Relaxed crystal structures

BaNiRuAs2 (I-4m2), relaxed in r2SCAN:
{"group": "I-4m2", "cell": {"a": 4.007, "c": 12.918}, "sites": [["Ba", "2a", 0, 0, 0], ["Ni", "2c", 0, 0.5, 0.25], ["Ru", "2d", 0, 0.5, 0.75], ["As", "4e", 0, 0, 0.3513]]}

LiMnZnAs2 (I-4), relaxed in r2SCAN:
{"group": "I-4", "cell": {"a": 5.802, "c": 11.663}, "sites": [["Mn", "2a", 0, 0, 0], ["Mn", "2c", 0, 0.5, 0.25], ["Zn", "2b", 0, 0, 0.5], ["Zn", "2d", 0, 0.5, 0.75], ["Li", "4e", 0, 0, 0.2527], ["As", "8g", 0.2468, 0.2521, 0.1232]]}

MnAsTe (P213), relaxed in r2SCAN:
{"group": "P2_13", "cell": {"a": 6.525}, "sites": [["Mn", "4a", 0.9809, 0.9809, 0.9809], ["As", "4a", 0.3846, 0.3846, 0.3846], ["Te", "4a", 0.6157, 0.6157, 0.6157]]}

SrMnCuAs2 (I-4m2), relaxed in r2SCAN:
{"group": "I-4m2", "cell": {"a": 4.058, "c": 12.5}, "sites": [["Sr", "2a", 0, 0, 0], ["Mn", "2c", 0, 0.5, 0.25], ["Cu", "2d", 0, 0.5, 0.75], ["As", "4e", 0, 0, 0.3651]]}

KMnZnAs2 (I-4m2), relaxed in r2SCAN:
{"group": "I-4m2", "cell": {"a": 4.112, "c": 13.779}, "sites": [["K", "2a", 0, 0, 0], ["Mn", "2c", 0, 0.5, 0.25], ["Zn", "2d", 0, 0.5, 0.75], ["As", "4e", 0, 0, 0.3561]]}

NaMnZnAs2 (I-4m2), relaxed in r2SCAN:
{"group": "I-4m2", "cell": {"a": 4.039, "c": 12.924}, "sites": [["Na", "2a", 0, 0, 0], ["Mn", "2c", 0, 0.5, 0.25], ["Zn", "2d", 0, 0.5, 0.75], ["As", "4e", 0, 0, 0.3666]]}

BaMnAgAs2 (I-4m2), relaxed in r2SCAN:
{"group": "I-4m2", "cell": {"a": 4.28, "c": 13.004}, "sites": [["Ba", "2a", 0, 0, 0], ["Mn", "2c", 0, 0.5, 0.25], ["Ag", "2d", 0, 0.5, 0.75], ["As", "4e", 0, 0, 0.3655]]}

BaMnCuAs2 (Cccm), relaxed in r2SCAN:
{"group": "Cccm", "cell": {"a": 5.828, "b": 12.878, "c": 5.896}, "sites": [["Ba", "4e", 0.25, 0.25, 0], ["Mn", "4a", 0, 0, 0.25], ["Cu", "4b", 0, 0.5, 0.25], ["As", "8l", 0.7473, 0.1068, 0]]}

BaMnCuAs2 (P42/mmc), relaxed in r2SCAN:
{"group": "P4_2/mmc", "cell": {"a": 4.132, "c": 12.995}, "sites": [["Ba", "2c", 0, 0.5, 0], ["Mn", "2e", 0, 0, 0.25], ["Cu", "2f", 0.5, 0.5, 0.25], ["As", "4i", 0, 0.5, 0.3574]]}
